Relaxed surfaces of AlSi3Ge12Nb16Co16 (I-43m)

Miller indices refer to the conventional cell with roughly a = 11.3 Å. A slab's termination, or an adsorbate's site, needn't be the most stable one. Unless it was free, the lattice is the bulk crystal's, which may come from another functional.

A (110) slab (2 Al, 32 Co, 24 Ge, 32 Nb and 6 Si atoms), relaxed in r2SCAN with the first 48 atoms held:
96
Lattice="9.8051 0 0 -3.2684 9.2443 0 0 0 28.8133" pbc="T T F"
Nb 4.903 0 11.393
Nb 1.63 2.306 11.402
Si 6.537 2.311 11.393
Co 8.958 2.312 11.391
Nb -1.634 4.622 11.393
Ge 3.267 4.621 11.393
Co 5.73 4.595 11.395
Si 0 6.933 11.393
Co 2.422 6.934 11.395
Nb 4.899 6.928 11.383
Co -0.806 9.217 11.391
Ge 6.536 9.243 11.393
Ge 3.269 1.155 13.396
Co 5.728 1.17 13.37
Nb 8.163 1.161 13.384
Ge -0.001 3.467 13.396
Co 2.462 3.482 13.418
Nb 4.903 3.467 13.394
Co -0.806 5.79 13.37
Nb 1.634 5.778 13.394
Ge 6.536 5.779 13.393
Nb -1.626 8.083 13.384
Ge 3.269 8.088 13.393
Co 5.711 8.076 13.372
Al 0 0 15.396
Co 2.478 0 15.396
Nb 4.914 0 15.396
Co -0.826 2.337 15.396
Nb 1.642 2.323 15.396
Ge 6.538 2.313 15.396
Nb -1.638 4.633 15.396
Si 3.268 4.622 15.396
Co 5.69 4.62 15.396
Ge 0.001 6.935 15.396
Co 2.459 6.905 15.396
Nb 4.894 6.922 15.396
Ge 3.269 1.155 17.396
Co 5.728 1.17 17.422
Nb 8.163 1.161 17.407
Ge -0.001 3.467 17.396
Co 2.462 3.482 17.374
Nb 4.903 3.467 17.397
Co -0.806 5.79 17.422
Nb 1.634 5.778 17.397
Ge 6.536 5.779 17.399
Nb -1.626 8.083 17.407
Ge 3.269 8.088 17.399
Co 5.711 8.076 17.419
Nb 4.92 0.091 7.438
Nb 1.63 2.305 7.42
Ge 6.603 2.404 7.366
Nb -1.554 4.669 7.438
Al 3.387 4.789 7.427
Ge 0.065 7.026 7.366
Nb 4.983 7.048 7.39
Co 2.435 0.036 7.505
Si 0.077 0.109 7.506
Co -0.777 2.308 7.505
Co 5.8 4.684 7.478
Co 2.483 7.03 7.478
Co 2.439 3.449 9.332
Ge 3.265 1.17 9.407
Co 5.708 1.153 9.391
Nb 8.153 1.164 9.4
Ge 0.015 3.468 9.407
Nb 4.929 3.47 9.371
Co -0.816 5.766 9.391
Nb 1.629 5.804 9.371
Ge 6.541 5.789 9.397
Nb -1.62 8.075 9.4
Ge 3.278 8.097 9.397
Co 5.716 8.084 9.352
Ge 0 -0.001 19.393
Nb 4.905 0.004 19.411
Nb 1.638 2.317 19.413
Si 6.538 2.314 19.393
Co 8.944 2.292 19.43
Nb -1.631 4.626 19.411
Ge 3.27 4.624 19.392
Co 5.714 4.567 19.426
Si 0.003 6.935 19.393
Co 2.401 6.91 19.426
Nb 4.903 6.934 19.429
Co -0.821 9.197 19.43
Co 5.771 1.228 21.264
Nb 8.21 1.241 21.348
Co 2.47 3.493 21.294
Nb 4.97 3.53 21.347
Co -0.766 5.85 21.264
Nb 1.672 5.862 21.347
Co 5.738 8.115 21.308
Nb -1.567 8.154 21.348
Ge 3.333 1.233 21.411
Ge 0.051 3.554 21.411
Ge 6.604 5.851 21.415
Ge 3.315 8.177 21.415

A (110) slab (2 Al, 32 Co, 24 Ge, 32 Nb and 6 Si atoms), relaxed in r2SCAN with the first 48 atoms held:
96
Lattice="9.8051 0 0 -3.2684 9.2443 0 0 0 28.8245" pbc="T T F"
Al 0 0 11.402
Co 2.478 0 11.402
Nb 4.914 0 11.402
Co -0.826 2.337 11.402
Nb 1.642 2.323 11.402
Ge 6.538 2.313 11.402
Nb -1.638 4.633 11.402
Si 3.268 4.622 11.402
Co 5.69 4.62 11.402
Ge 0.001 6.935 11.402
Co 2.459 6.905 11.402
Nb 4.894 6.922 11.402
Ge 3.269 1.155 13.403
Co 5.728 1.17 13.429
Nb 8.163 1.161 13.414
Ge -0.001 3.467 13.403
Co 2.462 3.482 13.381
Nb 4.903 3.467 13.404
Co -0.806 5.79 13.429
Nb 1.634 5.778 13.404
Ge 6.536 5.779 13.405
Nb -1.626 8.083 13.414
Ge 3.269 8.088 13.405
Co 5.711 8.076 13.426
Nb 4.903 0 15.405
Nb 1.63 2.306 15.396
Si 6.537 2.311 15.405
Co 8.958 2.312 15.407
Nb -1.634 4.622 15.405
Ge 3.267 4.621 15.405
Co 5.73 4.595 15.404
Si 0 6.933 15.405
Co 2.422 6.934 15.404
Nb 4.899 6.928 15.415
Co -0.806 9.217 15.407
Ge 6.536 9.243 15.405
Ge 3.267 1.156 17.406
Co 5.73 1.168 17.382
Nb 8.171 1.156 17.407
Ge 0.001 3.466 17.406
Co 2.442 3.454 17.385
Nb 4.911 3.461 17.397
Co -0.809 5.792 17.382
Nb 1.626 5.784 17.397
Ge 6.538 5.777 17.408
Nb -1.634 8.089 17.407
Ge 3.267 8.089 17.408
Co 5.73 8.104 17.43
Ge 3.309 4.68 7.35
Ge 0.057 0.08 7.37
Nb 4.951 0.074 7.421
Nb 1.683 2.38 7.448
Nb -1.581 4.693 7.421
Nb 4.932 6.975 7.421
Co 2.502 0.019 7.489
Co -0.816 2.365 7.489
Si 6.645 2.459 7.523
Co 5.759 4.622 7.489
Co 2.438 6.97 7.489
Si 0.103 7.084 7.523
Co 5.715 1.15 9.343
Co -0.82 5.771 9.343
Co 5.693 8.051 9.34
Ge 3.275 1.156 9.409
Nb 8.185 1.155 9.388
Ge -0.002 3.473 9.409
Co 2.444 3.457 9.393
Nb 4.889 3.48 9.395
Nb 1.652 5.769 9.395
Ge 6.539 5.781 9.397
Nb -1.64 8.102 9.388
Ge 3.271 8.092 9.397
Si 0.005 0.007 19.396
Nb 4.906 0.022 19.422
Nb 1.635 2.313 19.426
Ge 6.545 2.319 19.401
Co 8.985 2.262 19.429
Nb -1.615 4.633 19.422
Al 3.262 4.614 19.416
Co 5.722 4.599 19.444
Ge 0.004 6.944 19.401
Co 2.428 6.928 19.444
Nb 4.912 6.946 19.423
Co -0.862 9.225 19.429
Co 5.747 1.192 21.314
Co -0.792 5.816 21.314
Co 5.781 8.176 21.272
Ge 3.337 1.239 21.421
Nb 8.251 1.228 21.355
Co 2.456 3.474 21.366
Nb 4.967 3.549 21.37
Ge 0.056 3.559 21.421
Nb 1.691 5.866 21.37
Ge 6.596 5.878 21.416
Nb -1.592 8.189 21.355
Ge 3.343 8.178 21.416

A (100) slab (2 Al, 32 Co, 24 Ge, 32 Nb and 6 Si atoms), relaxed in r2SCAN with the first 40 atoms held:
96
Lattice="11.3219 0 0 0 11.3219 0 0 0 26.1019" pbc="T T F"
Nb 8.498 2.824 11.645
Nb 5.661 5.661 11.637
Nb 2.824 8.498 11.645
Nb 0 0 11.666
Ge 2.83 0.002 11.651
Nb 5.661 0 11.651
Ge 0.002 2.83 11.651
Nb 2.837 2.837 11.658
Ge 5.663 2.831 11.651
Nb 0 5.661 11.651
Ge 2.831 5.663 11.651
Ge 8.491 5.659 11.651
Ge 5.659 8.491 11.651
Nb 8.485 8.485 11.658
Ge 11.32 8.492 11.651
Ge 8.492 11.32 11.651
Co 4.262 1.397 13.083
Co 9.923 1.399 13.085
Co 7.092 4.23 13.051
Co 1.397 4.262 13.083
Co 4.23 7.092 13.051
Co 9.925 7.06 13.083
Co 1.399 9.923 13.085
Co 7.06 9.925 13.083
Si 0 0 14.482
Nb 2.83 0 14.482
Si 5.661 0 14.482
Nb 8.491 0 14.482
Nb 0 2.83 14.482
Ge 2.831 2.831 14.484
Nb 5.661 2.816 14.482
Ge 8.491 2.831 14.48
Si 0 5.661 14.482
Nb 2.816 5.661 14.482
Al 5.661 5.661 14.482
Nb 8.506 5.661 14.482
Nb 0 8.491 14.482
Ge 2.831 8.491 14.48
Nb 5.661 8.506 14.482
Ge 8.491 8.491 14.484
Co 1.472 9.85 7.524
Co 4.341 1.322 7.569
Co 1.325 4.339 7.574
Co 6.993 4.329 7.592
Co 4.336 6.986 7.585
Co 10 6.981 7.569
Co 6.983 9.997 7.574
Ge 2.821 2.819 8.704
Ge 8.492 2.83 8.745
Ge 8.503 8.5 8.704
Al 0.006 11.315 8.737
Nb 8.484 0.022 8.846
Nb 11.3 2.838 8.846
Si 0.002 5.66 8.844
Si 5.663 5.659 8.84
Nb 0.012 8.483 8.849
Ge 2.867 8.455 8.767
Nb 2.839 11.31 8.849
Si 5.662 11.32 8.844
Nb 5.656 2.828 8.864
Nb 2.832 5.642 8.865
Nb 8.494 5.666 8.864
Nb 5.68 8.49 8.865
Co 1.408 1.448 10.244
Co 7.077 1.388 10.245
Co 9.934 4.245 10.245
Co 9.874 9.914 10.244
Co 4.252 4.245 10.251
Co 1.403 7.059 10.255
Co 7.077 7.07 10.251
Co 4.263 9.919 10.255
Co 1.421 1.411 15.871
Co 7.023 1.361 15.873
Co 4.234 4.243 15.921
Co 9.961 4.299 15.873
Co 1.4 7.062 15.877
Co 7.079 7.088 15.921
Co 4.26 9.922 15.877
Co 9.91 9.901 15.871
Nb 5.661 0.011 17.259
Nb 2.818 2.799 17.278
Nb 8.418 2.904 17.271
Nb 5.637 5.685 17.261
Nb 11.311 5.661 17.259
Nb 2.854 8.468 17.255
Nb 8.523 8.504 17.278
Nb 0.059 11.263 17.259
Ge 5.646 2.833 17.367
Ge 0.028 2.855 17.399
Ge 2.816 5.659 17.364
Ge 8.489 5.675 17.367
Ge 0.015 8.481 17.36
Ge 5.663 8.506 17.364
Ge 2.841 11.307 17.36
Ge 8.467 11.294 17.399
Co 9.879 1.443 18.447

A (211) slab (3 Al, 48 Co, 36 Ge, 48 Nb and 9 Si atoms), relaxed in r2SCAN with the first 60 atoms held:
144
Lattice="9.8051 0 0 0 16.0116 0 0 0 28.6597" pbc="T T F"
Nb 1.626 0 12.012
Ge 6.538 0 12.025
Co 8.996 0 11.995
Nb 1.63 4.012 12.018
Si 6.537 4.003 12.024
Co 8.958 4.001 12.025
Nb 1.642 8.006 12.035
Ge 6.538 8.006 12.025
Co 8.979 8.006 12.049
Nb 1.63 11.999 12.018
Si 6.537 12.009 12.024
Co 8.958 12.01 12.025
Ge 0.001 2.003 13.179
Co 2.442 2.024 13.167
Nb 4.911 2.012 13.174
Co 2.462 6.028 13.195
Nb 4.903 6.004 13.179
Ge 9.804 6.006 13.18
Co 2.462 9.984 13.195
Nb 4.903 10.007 13.179
Ge 9.804 10.006 13.18
Ge 0.001 14.009 13.179
Co 2.442 13.988 13.167
Nb 4.911 14 13.174
Al 3.268 0 14.335
Co 5.747 0 14.335
Nb 8.183 0 14.335
Ge 3.267 4.003 14.333
Co 5.73 4.005 14.307
Nb 8.171 4.003 14.335
Si 3.268 8.006 14.335
Co 5.69 8.006 14.333
Nb 8.167 8.006 14.346
Ge 3.267 12.009 14.333
Co 5.73 12.007 14.307
Nb 8.171 12.009 14.335
Nb 1.626 2.012 15.496
Ge 6.538 2 15.49
Co 8.996 2.026 15.505
Nb 1.634 6.004 15.49
Ge 6.536 6.003 15.491
Co 8.999 5.98 15.503
Nb 1.634 10.007 15.49
Ge 6.536 10.009 15.491
Co 8.999 10.032 15.503
Nb 1.626 14 15.496
Ge 6.538 14.012 15.49
Co 8.996 13.985 15.505
Ge 0.001 0 16.647
Si 0 4.003 16.646
Co 2.422 4.005 16.647
Nb 4.899 3.993 16.64
Ge 0.001 8.006 16.648
Co 2.459 8.006 16.617
Nb 4.894 8.006 16.634
Si 0 12.009 16.646
Co 2.422 12.007 16.647
Nb 4.899 12.018 16.64
Co 2.442 0 16.671
Nb 4.911 0 16.658
Ge 3.245 0 7.42
Nb 8.263 0 7.549
Co 5.665 0 7.567
Nb 8.028 3.967 7.739
Nb 8.05 8.006 7.691
Nb 8.028 12.045 7.739
Ge 6.506 1.973 8.52
Ge 6.506 14.038 8.52
Nb 1.669 1.936 8.559
Co 9.024 1.949 8.592
Nb 1.654 6.01 8.59
Ge 6.522 6.008 8.561
Co 9.025 6.007 8.575
Nb 1.654 10.002 8.59
Ge 6.522 10.003 8.561
Co 9.025 10.005 8.575
Nb 1.669 14.076 8.559
Co 9.024 14.063 8.592
Si 0.014 0 9.745
Co 2.382 0 9.74
Nb 4.892 0 9.725
Ge 0.058 3.992 9.701
Co 2.469 4.021 9.671
Nb 4.986 4.005 9.652
Al 0.051 8.006 9.724
Co 2.496 8.006 9.662
Nb 4.984 8.006 9.653
Ge 0.058 12.02 9.701
Co 2.469 11.991 9.671
Nb 4.986 12.006 9.652
Ge 3.291 6.007 10.826
Ge 3.291 10.004 10.826
Ge 3.27 2.033 10.852
Nb 8.162 2.012 10.898
Co 5.727 2.059 10.868
Co 5.723 5.976 10.89
Nb 8.17 5.997 10.912
Co 5.723 10.036 10.89
Nb 8.17 10.015 10.912
Ge 3.27 13.978 10.852
Co 5.727 13.953 10.868
Nb 8.162 14 10.898
Ge 3.276 1.997 17.788
Co 5.731 1.994 17.802
Nb 8.158 2.013 17.813
Ge 3.274 5.999 17.762
Co 5.694 5.996 17.824
Nb 8.173 5.998 17.804
Ge 3.274 10.012 17.762
Co 5.694 10.016 17.824
Nb 8.173 10.014 17.804
Ge 3.276 14.014 17.788
Co 5.731 14.017 17.802
Nb 8.158 13.998 17.813
Si 6.598 0 18.86
Ge 6.598 4.032 18.949
Co 9.026 3.999 18.937
Co 9.079 8.006 18.931
Ge 6.598 11.979 18.949
Co 9.026 12.012 18.937
Nb 1.656 0 19.009
Co 8.957 0 19.002
Nb 1.663 4.016 18.981
Nb 1.707 8.006 18.954
Al 6.64 8.006 19.003
Nb 1.663 11.996 18.981
Ge 0.125 2.009 19.921
Ge 0.107 6.035 19.914
Ge 0.107 9.976 19.914
Ge 0.125 14.003 19.921
Co 2.551 5.952 20.045
Nb 4.906 6.108 20.014
Nb 4.906 9.904 20.014
Co 2.551 10.06 20.045
Co 2.58 2.025 20.103
Nb 5.005 2.015 20.078
Co 2.58 13.986 20.103
Nb 5.005 13.996 20.078
Co 5.902 0 21.012
Si 3.444 4.035 20.987
Si 3.444 11.976 20.987
Ge 3.465 0 21.073
Co 5.698 4.04 21.142
Co 5.698 11.972 21.142

A (310) slab (3 Al, 48 Co, 36 Ge, 48 Nb and 9 Si atoms), relaxed in r2SCAN with the first 48 atoms held:
144
Lattice="11.3219 0 0 -5.661 17.9016 0 0 0 24.6622" pbc="T T F"
Si 0 3.58 10.993
Nb 2.816 3.58 10.993
Al 5.661 3.58 10.993
Nb 8.506 3.58 10.993
Co -1.399 8.065 11.016
Co 4.262 8.068 11.015
Nb -2.837 12.535 11.002
Ge -0.002 12.531 10.993
Nb 2.824 12.527 10.985
Ge 5.659 12.531 10.993
Co -1.399 16.994 10.972
Co 4.262 16.997 10.97
Co 1.397 1.811 11.878
Co 7.092 1.77 11.898
Nb 0 6.266 11.888
Ge 2.831 6.265 11.89
Nb 5.661 6.279 11.893
Ge 8.491 6.266 11.886
Co 1.399 10.72 11.901
Co 7.06 10.718 11.898
Ge -2.831 15.218 11.889
Nb 0 15.216 11.888
Ge 2.831 15.215 11.888
Nb 5.661 15.221 11.875
Ge 0.002 0 12.783
Nb 2.837 0.009 12.779
Ge 5.663 0 12.783
Co -1.397 4.465 12.763
Co 4.23 4.485 12.803
Nb -2.83 8.951 12.783
Si 0 8.951 12.783
Nb 2.83 8.951 12.783
Si 5.661 8.951 12.783
Co -1.397 13.437 12.804
Co 4.23 13.416 12.764
Nb 2.837 17.893 12.788
Nb 0 2.685 13.678
Ge 2.831 2.687 13.679
Nb 5.661 2.681 13.692
Ge 8.491 2.683 13.678
Co 1.399 7.182 13.666
Co 7.06 7.183 13.669
Ge -2.831 11.635 13.68
Nb 0 11.636 13.678
Ge 2.831 11.637 13.677
Nb 5.661 11.622 13.674
Co -4.23 16.131 13.669
Co 1.397 16.091 13.689
Ge -0.114 1.767 7.386
Ge 5.573 1.778 7.389
Al -0.094 10.643 7.4
Nb 2.675 1.955 7.542
Co -1.338 6.257 7.526
Co 4.292 6.263 7.534
Si 5.578 10.732 7.489
Nb 2.849 10.87 7.521
Nb 8.366 1.968 7.569
Nb -3.083 11.007 7.562
Co 4.401 15.215 7.57
Co -1.255 15.287 7.571
Ge 2.831 4.521 8.232
Ge 8.507 4.529 8.236
Ge -2.806 13.536 8.224
Ge 2.86 13.473 8.207
Nb 0.055 4.405 8.347
Nb 5.714 4.411 8.332
Nb 5.75 13.364 8.341
Co 1.411 0.012 8.371
Co 7.085 0.01 8.367
Co 1.503 9.013 8.351
Co 7.086 9.032 8.353
Nb 0.029 13.434 8.351
Co 4.181 2.688 9.194
Co 9.882 2.703 9.244
Nb 2.89 7.119 9.225
Nb 8.553 7.141 9.204
Ge 0.083 7.191 9.153
Ge 5.734 7.175 9.158
Co 4.214 11.643 9.222
Co -1.453 11.675 9.189
Nb -2.79 16.1 9.214
Si 0.072 16.137 9.216
Nb 2.884 16.076 9.205
Si 5.729 16.115 9.199
Nb 0.005 0.875 10.083
Ge 2.833 0.881 10.095
Nb 5.671 0.873 10.08
Ge 8.494 0.87 10.104
Co 1.388 5.329 10.104
Co 7.091 5.368 10.079
Ge -2.812 9.843 10.081
Nb 0.023 9.825 10.097
Ge 2.844 9.832 10.107
Nb 5.674 9.82 10.106
Co -4.245 14.326 10.092
Co 1.402 14.327 10.073
Co -1.385 9.837 14.546
Co 4.272 9.833 14.546
Co 4.263 0.913 14.593
Co 9.927 0.916 14.592
Ge 0.012 5.383 14.574
Nb 2.837 5.388 14.605
Ge 5.67 5.382 14.574
Nb 8.503 5.382 14.589
Nb -2.81 14.345 14.589
Si 0.01 14.334 14.571
Nb 2.835 14.343 14.6
Al 5.666 14.338 14.576
Nb 0.058 8.083 15.446
Nb 5.716 8.082 15.447
Co 1.348 12.541 15.429
Co 1.359 3.549 15.455
Co 7.029 3.552 15.456
Ge 2.905 8.033 15.516
Ge 8.568 8.029 15.509
Co 7.037 12.499 15.459
Ge -2.767 16.992 15.534
Nb 0.056 17.02 15.459
Ge 2.893 16.997 15.532
Nb 5.722 17.035 15.466
Si 0.042 1.741 16.335
Si 5.706 1.735 16.337
Nb 2.912 1.857 16.341
Nb 8.574 1.858 16.343
Co -1.39 6.178 16.307
Co 4.273 6.179 16.32
Nb -2.764 10.787 16.337
Nb 2.895 10.799 16.33
Co -1.336 15.135 16.279
Ge 0.013 10.685 16.423
Ge 5.667 10.676 16.432
Co 4.263 15.155 16.354
Co 1.445 0.118 17.146
Co 7.107 0.109 17.138
Nb -0.154 4.224 17.116
Nb 5.508 4.221 17.114
Co 1.519 9.008 17.145
Co 7.181 8.988 17.146
Nb 5.563 13.239 17.127
Nb -0.097 13.252 17.107
Ge 2.72 4.458 17.294
Ge 8.383 4.465 17.29
Ge -2.907 13.415 17.271
Ge 2.742 13.399 17.277
